Relaxed surfaces of Au (R-3m)

Miller indices refer to the conventional cell with roughly a = 5.7 Å, c = 56.0 Å. A slab's termination, or an adsorbate's site, needn't be the most stable one. Unless it was free, the lattice is the bulk crystal's, which may come from another functional.

A (01-15) slab (Au87), relaxed in r2SCAN+rVV10 with the first 33 atoms held:
87
Lattice="5.7305 0 0 2.8652 20.3565 0 0 0 27.2875" pbc="T T F"
Au 2.865 7.154 11.108
Au 5.73 7.154 11.108
Au 2.865 4.288 11.645
Au 5.73 4.288 11.647
Au 4.33 14.759 11.754
Au 7.131 14.759 11.754
Au 2.865 1.424 12.188
Au 5.73 1.412 12.176
Au 4.303 11.871 12.304
Au 7.158 11.871 12.304
Au 5.73 18.82 12.675
Au 2.865 18.919 12.678
Au 1.434 9.01 12.84
Au 4.296 9.01 12.84
Au 1.433 6.145 13.376
Au 4.298 6.145 13.376
Au 2.865 16.324 13.376
Au 1.431 3.281 13.911
Au 4.3 3.281 13.911
Au 2.865 13.728 14.073
Au 5.73 13.827 14.076
Au 1.438 0.419 14.447
Au 4.293 0.419 14.447
Au 2.865 10.879 14.575
Au 5.73 10.867 14.564
Au 4.33 17.888 14.997
Au 7.131 17.888 14.997
Au 2.865 8.003 15.105
Au 5.73 8.002 15.107
Au 2.865 5.137 15.643
Au 5.73 5.137 15.643
Au 2.865 2.271 16.181
Au 5.73 2.272 16.179
Au 2.864 6.332 7.171
Au 5.73 6.296 7.186
Au 2.862 3.571 7.633
Au 5.729 3.497 7.651
Au 4.288 13.674 7.792
Au 7.171 13.677 7.792
Au 2.862 0.864 8.131
Au 5.728 0.71 8.258
Au 4.302 11.009 8.314
Au 7.158 11.011 8.314
Au 4.266 16.289 8.28
Au 7.197 16.292 8.279
Au 5.729 18.569 8.344
Au 1.43 8.271 8.633
Au 4.301 8.27 8.633
Au 1.432 5.36 9.409
Au 4.297 5.36 9.409
Au 1.431 2.469 9.945
Au 4.297 2.469 9.944
Au 2.865 12.912 10.081
Au 5.73 12.938 10.073
Au 4.282 19.8 10.386
Au 7.177 19.8 10.386
Au 2.865 9.947 10.539
Au 5.73 9.946 10.544
Au 2.866 17.083 10.573
Au 5.732 16.939 10.668
Au 4.281 12.813 16.301
Au 7.182 12.814 16.301
Au 5.729 19.789 16.743
Au 1.433 9.784 16.817
Au 4.3 9.784 16.818
Au 2.864 19.853 16.752
Au 5.73 16.732 17.067
Au 2.865 16.791 17.057
Au 1.434 6.941 17.389
Au 4.299 6.941 17.389
Au 1.432 4.084 17.884
Au 4.298 4.084 17.885
Au 5.733 14.166 18.182
Au 5.734 11.485 18.543
Au 2.867 11.564 18.456
Au 1.44 1.186 18.649
Au 4.287 1.188 18.647
Au 4.288 18.8 18.963
Au 7.168 18.802 18.964
Au 5.735 8.742 19.141
Au 2.868 8.761 19.131
Au 4.245 16.099 19.366
Au 7.217 16.102 19.365
Au 2.866 5.982 19.671
Au 5.731 5.968 19.678
Au 2.864 3.178 20.111
Au 5.73 3.158 20.107

A (10-17) slab (Au87), relaxed in r2SCAN+rVV10 with the first 33 atoms held:
87
Lattice="5.7305 0 0 -2.8652 21.9103 0 0 0 27.0713" pbc="T T F"
Au 0 10.598 11.323
Au 2.865 10.54 11.403
Au -1.434 21.21 11.535
Au 1.434 21.21 11.535
Au 1.428 8.034 11.948
Au 4.303 8.034 11.948
Au 0 18.742 12.105
Au 2.865 18.726 12.109
Au 0 5.56 12.508
Au 2.865 5.562 12.51
Au -1.465 16.262 12.691
Au 1.465 16.262 12.691
Au 1.433 3.087 13.076
Au 4.298 3.087 13.076
Au 0 14.042 13.076
Au -1.465 11.822 13.462
Au 1.465 11.822 13.462
Au 0 0.612 13.643
Au 2.865 0.613 13.644
Au 0 9.341 14.047
Au 2.865 9.358 14.044
Au -1.428 20.049 14.205
Au 1.428 20.049 14.205
Au 1.434 6.873 14.617
Au 4.296 6.873 14.617
Au 2.865 17.543 14.75
Au 0 17.486 14.83
Au 0 4.398 15.183
Au 2.865 4.398 15.183
Au 2.865 13.221 15.536
Au 0 13.163 15.616
Au 1.434 1.923 15.748
Au 4.296 1.923 15.748
Au -0.002 7.572 7.311
Au 2.862 7.59 7.34
Au 1.432 5.181 7.637
Au 4.295 5.182 7.638
Au 0.002 16.463 7.944
Au 0 2.836 8.167
Au 2.864 2.836 8.175
Au 1.432 0.494 8.696
Au 4.297 0.495 8.696
Au 2.864 11.378 8.752
Au 1.396 9.129 9.231
Au 4.329 9.127 9.231
Au 0 20.07 9.267
Au 2.866 20.09 9.265
Au -1.471 17.731 9.817
Au 1.472 17.732 9.818
Au 0 6.629 9.91
Au 2.864 6.595 9.92
Au 2.866 15.306 10.165
Au 1.425 4.159 10.393
Au 4.304 4.159 10.393
Au 0 15.309 10.379
Au -1.407 12.927 10.485
Au 1.407 12.928 10.485
Au -0.001 1.726 10.963
Au 2.865 1.734 10.958
Au 2.865 14.02 12.851
Au 1.437 10.66 16.157
Au 4.294 10.661 16.157
Au 0 21.341 16.244
Au 2.864 21.378 16.235
Au -0.001 8.211 16.738
Au 2.865 8.209 16.739
Au -1.419 18.649 16.953
Au 1.418 18.651 16.951
Au 2.864 16.284 17.146
Au 1.433 5.728 17.23
Au 4.296 5.728 17.229
Au -1.414 14.136 17.805
Au 1.412 14.136 17.805
Au 2.864 3.147 17.995
Au -0.002 3.162 17.986
Au 0 11.821 18.397
Au 2.865 11.803 18.406
Au 1.428 0.77 18.483
Au 4.299 0.769 18.484
Au -0.002 20.259 18.766
Au 2.864 20.271 18.754
Au 1.427 9.492 18.973
Au 4.303 9.491 18.973
Au -0.001 7.154 19.489
Au 2.864 7.151 19.478
Au 1.432 4.765 19.83
Au 4.296 4.766 19.831

A (10-17) slab (Au145), relaxed in r2SCAN+rVV10 with the first 33 atoms held:
145
Lattice="5.7305 0 0 -2.8652 21.9103 0 0 0 35.4973" pbc="T T F"
Au 2.865 13.221 15.536
Au 0 13.163 15.616
Au 1.434 1.923 15.748
Au 4.296 1.923 15.748
Au 1.438 10.657 16.161
Au 4.293 10.657 16.161
Au 0 21.349 16.322
Au 2.865 21.365 16.318
Au 0 8.184 16.723
Au 2.865 8.183 16.721
Au -1.4 18.885 16.904
Au 1.4 18.885 16.904
Au 1.433 5.71 17.289
Au 4.298 5.71 17.289
Au 2.865 16.665 17.289
Au -1.4 14.445 17.675
Au 1.4 14.445 17.675
Au 0 3.236 17.857
Au 2.865 3.235 17.856
Au 0 11.981 18.257
Au 2.865 11.964 18.26
Au 1.428 0.762 18.418
Au 4.303 0.762 18.418
Au 1.431 9.496 18.83
Au 4.3 9.496 18.83
Au 2.865 20.108 19.043
Au 0 20.166 18.963
Au 0 7.021 19.396
Au 2.865 7.021 19.396
Au 0 15.844 19.749
Au 2.865 15.786 19.829
Au 1.431 4.546 19.961
Au 4.3 4.546 19.961
Au 0.004 7.53 7.287
Au 2.869 7.537 7.322
Au 1.437 5.152 7.618
Au 4.301 5.151 7.617
Au -0.001 16.371 7.91
Au 0.004 2.823 8.142
Au 2.869 2.823 8.147
Au 1.437 0.481 8.638
Au 4.3 0.481 8.637
Au 2.868 11.434 8.823
Au 1.412 9.126 9.136
Au 4.325 9.127 9.135
Au 0.003 20.051 9.16
Au 2.868 20.075 9.168
Au -1.466 17.719 9.732
Au 1.472 17.718 9.728
Au 0.003 6.632 9.91
Au 2.868 6.59 9.933
Au 2.87 15.324 10.307
Au 1.428 4.164 10.385
Au 4.307 4.165 10.385
Au 0.004 15.311 10.387
Au -1.415 12.919 10.635
Au 1.424 12.919 10.635
Au 0.002 1.734 10.913
Au 2.867 1.744 10.911
Au 0.003 10.513 11.196
Au 2.868 10.443 11.377
Au -1.427 21.242 11.453
Au 1.43 21.243 11.453
Au 1.426 8.033 11.937
Au 4.31 8.033 11.936
Au 2.866 18.827 11.974
Au 0.002 18.851 12.012
Au 0.001 5.521 12.517
Au 2.866 5.511 12.531
Au -1.42 16.49 12.666
Au 1.424 16.49 12.666
Au 0.002 14.123 13.008
Au 2.868 14.145 12.982
Au 1.432 3.041 13.061
Au 4.301 3.04 13.062
Au -1.421 11.753 13.477
Au 1.425 11.752 13.476
Au 0.001 0.587 13.624
Au 2.866 0.592 13.631
Au 0.001 9.331 14.044
Au 2.867 9.321 14.047
Au -1.431 20.057 14.169
Au 1.434 20.056 14.169
Au 1.43 6.858 14.616
Au 4.302 6.857 14.615
Au 2.867 17.604 14.768
Au 0.002 17.529 14.881
Au 0 4.379 15.176
Au 2.865 4.384 15.177
Au -1.427 13.292 20.398
Au 1.425 13.292 20.399
Au 0 2.066 20.52
Au 2.866 2.07 20.538
Au -0.001 10.828 20.941
Au 2.864 10.836 20.942
Au -1.467 21.482 21.084
Au 1.468 21.478 21.085
Au 1.432 8.365 21.502
Au 4.296 8.365 21.502
Au -0.004 19.256 21.483
Au -1.466 17.029 21.884
Au 1.463 17.032 21.881
Au -0.001 5.906 22.055
Au 2.865 5.898 22.055
Au -0.001 14.582 22.529
Au 2.863 14.6 22.518
Au 1.443 3.339 22.635
Au 4.287 3.339 22.634
Au 0 0.894 23.12
Au -1.435 12.128 23.082
Au 1.434 12.129 23.082
Au 2.866 0.702 23.216
Au 2.864 9.646 23.631
Au -0.001 9.651 23.633
Au 2.863 18.525 23.825
Au -0.001 18.305 23.997
Au 1.432 7.247 24.231
Au 4.297 7.248 24.23
Au -0.001 4.743 24.584
Au 2.864 4.742 24.586
Au -1.449 15.877 24.666
Au 1.446 15.878 24.667
Au 0 13.421 25.225
Au 2.865 13.423 25.223
Au 2.864 21.072 25.16
Au 1.446 1.559 25.455
Au 4.286 1.562 25.455
Au 1.432 10.92 25.704
Au 4.297 10.92 25.705
Au -1.418 19.081 26.243
Au 1.414 19.081 26.242
Au 0 8.239 26.521
Au 2.865 8.237 26.524
Au 1.431 5.816 26.898
Au 4.299 5.816 26.897
Au 0.001 3.389 26.975
Au 2.865 3.385 26.962
Au 2.864 16.845 27.036
Au -0.002 16.859 27.003
Au -1.429 14.551 27.527
Au 1.426 14.55 27.528
Au -0.001 12.23 27.995
Au 2.864 12.23 27.984
Au 1.432 9.86 28.293
Au 4.297 9.86 28.293

A (01-18) slab (Au87), relaxed in r2SCAN+rVV10 with the first 29 atoms held:
87
Lattice="5.7305 0 0 0 22.8278 0 0 0 24.6415" pbc="T T F"
Au 2.865 2.698 11.25
Au 0 22.537 11.154
Au 2.865 22.633 11.176
Au 0 2.707 11.264
Au 0 5.622 11.3
Au 2.865 5.621 11.302
Au 0 8.537 11.344
Au 2.865 8.537 11.344
Au 2.865 19.951 11.344
Au 0 11.452 11.388
Au 2.865 11.453 11.386
Au 0 14.367 11.424
Au 2.865 14.376 11.438
Au 2.865 17.269 11.512
Au 0 17.365 11.534
Au 1.4 21.162 13.244
Au 4.33 21.162 13.244
Au 1.428 1.274 13.279
Au 4.303 1.274 13.279
Au 1.434 4.184 13.321
Au 4.296 4.184 13.321
Au 1.433 7.098 13.366
Au 4.298 7.098 13.366
Au 1.431 10.012 13.41
Au 4.3 10.012 13.41
Au 1.438 12.923 13.453
Au 4.293 12.923 13.453
Au 1.465 15.863 13.488
Au 4.265 15.863 13.488
Au 0 5.668 7.216
Au 2.865 5.738 7.206
Au 0 8.578 7.215
Au 2.865 8.604 7.217
Au 0 11.459 7.243
Au 2.865 11.47 7.24
Au 0 2.699 7.302
Au 2.865 2.846 7.307
Au 0 14.305 7.261
Au 2.865 14.304 7.264
Au 2.865 17.114 7.342
Au 0 17.142 7.373
Au 0 22.609 7.409
Au 0 19.97 7.466
Au 2.865 19.956 7.518
Au 1.468 1.174 9.202
Au 4.262 1.174 9.202
Au 1.425 4.223 9.259
Au 4.305 4.223 9.259
Au 1.431 7.134 9.261
Au 4.3 7.134 9.261
Au 1.431 10.017 9.293
Au 4.299 10.017 9.293
Au 1.434 12.892 9.335
Au 4.297 12.892 9.335
Au 1.428 15.741 9.385
Au 4.302 15.741 9.385
Au 1.401 18.646 9.471
Au 4.33 18.646 9.471
Au 2.865 19.755 15.115
Au 0 19.775 15.154
Au 0 22.664 15.316
Au 2.865 22.705 15.329
Au 0 2.736 15.368
Au 2.865 2.741 15.369
Au 0 5.61 15.41
Au 2.865 5.612 15.415
Au 0 11.387 15.443
Au 2.865 11.365 15.441
Au 0 8.485 15.452
Au 2.865 8.479 15.45
Au 2.865 14.439 15.534
Au 0 17.067 15.494
Au 0 14.369 15.578
Au 1.478 18.628 17.217
Au 4.253 18.628 17.217
Au 1.429 1.352 17.433
Au 4.301 1.352 17.433
Au 1.448 12.754 17.398
Au 4.282 12.754 17.398
Au 1.443 21.403 17.414
Au 4.288 21.403 17.414
Au 1.433 4.168 17.472
Au 4.297 4.168 17.472
Au 1.433 7.009 17.508
Au 4.297 7.009 17.508
Au 1.431 9.859 17.522
Au 4.3 9.859 17.522

A (01-12) slab (Au87), relaxed in r2SCAN+rVV10 with the first 35 atoms held:
87
Lattice="5.7305 0 0 0 18.8923 0 0 0 28.935" pbc="T T F"
Au 0 2.405 12.004
Au 2.865 2.39 11.996
Au 1.433 7.273 12.024
Au 4.298 7.273 12.024
Au 2.865 12.142 12.045
Au 0 12.157 12.053
Au 1.434 4.621 13.232
Au 4.296 4.621 13.232
Au 0 18.541 13.189
Au 2.865 18.637 13.168
Au 0 9.492 13.257
Au 2.865 9.492 13.259
Au 1.4 14.377 13.269
Au 4.33 14.377 13.269
Au 1.428 1.972 14.439
Au 4.303 1.972 14.439
Au 0 6.839 14.468
Au 2.865 6.839 14.468
Au 1.428 11.706 14.496
Au 4.303 11.706 14.496
Au 2.865 16.285 14.468
Au 0 4.186 15.678
Au 2.865 4.186 15.676
Au 1.434 9.057 15.703
Au 4.296 9.057 15.703
Au 0 14.029 15.746
Au 1.4 18.193 15.666
Au 4.33 18.193 15.666
Au 2.865 13.933 15.767
Au 0 1.521 16.882
Au 2.865 1.536 16.89
Au 1.433 6.404 16.911
Au 4.298 6.404 16.911
Au 0 11.273 16.931
Au 2.865 11.287 16.939
Au 0 3.424 7.277
Au 2.865 3.427 7.28
Au 1.433 5.675 8.193
Au 4.298 5.675 8.193
Au 0 0.841 8.399
Au 0 10.374 8.423
Au 2.865 10.363 8.414
Au 2.865 0.809 8.475
Au 1.492 15.097 8.516
Au 4.239 15.097 8.516
Au 0 17.183 9.342
Au 0 7.755 9.392
Au 2.865 7.755 9.404
Au 1.437 12.533 9.508
Au 4.293 12.533 9.508
Au 1.433 2.969 9.659
Au 4.298 2.969 9.659
Au 1.452 0.059 10.809
Au 4.279 0.059 10.809
Au 0 5.163 10.765
Au 2.865 5.165 10.77
Au 1.431 9.882 10.817
Au 4.3 9.882 10.817
Au 0 14.83 10.897
Au 2.865 14.779 10.925
Au 0 17.75 18.036
Au 2.865 17.785 18.008
Au 1.429 3.743 18.141
Au 4.301 3.743 18.141
Au 1.45 13.6 18.124
Au 4.28 13.6 18.124
Au 0 8.579 18.171
Au 2.865 8.575 18.166
Au 1.434 10.716 19.321
Au 4.297 10.716 19.321
Au 1.437 1.155 19.437
Au 4.293 1.155 19.437
Au 0 6.009 19.352
Au 2.865 5.999 19.351
Au 0 15.397 19.56
Au 1.492 17.474 20.417
Au 4.238 17.474 20.417
Au 0 12.864 20.543
Au 2.865 12.901 20.464
Au 0 3.211 20.667
Au 2.865 3.216 20.672
Au 1.434 8.045 20.864
Au 4.296 8.045 20.864
Au 1.431 5.376 21.705
Au 4.3 5.376 21.705
Au 0 10.316 21.722
Au 2.865 10.319 21.72
